Relaxed crystal structures

Ti4TaAl3 (P4/mmm), relaxed in r2SCAN:
{"group": "P4/mmm", "cell": {"a": 4.248, "c": 7.255}, "sites": [["Ti", "4i", 0, 0.5, 0.2483], ["Ta", "1a", 0, 0, 0], ["Al", "1b", 0, 0, 0.5], ["Al", "1c", 0.5, 0.5, 0], ["Al", "1d", 0.5, 0.5, 0.5]]}

MgTi2Al3 (Cmmm), relaxed in r2SCAN:
{"group": "Cmmm", "cell": {"a": 4.034, "b": 12.268, "c": 4.005}, "sites": [["Ti", "4i", 0, 0.3356, 0], ["Mg", "2a", 0, 0, 0], ["Al", "2c", 0.5, 0, 0.5], ["Al", "4j", 0, 0.1732, 0.5]]}
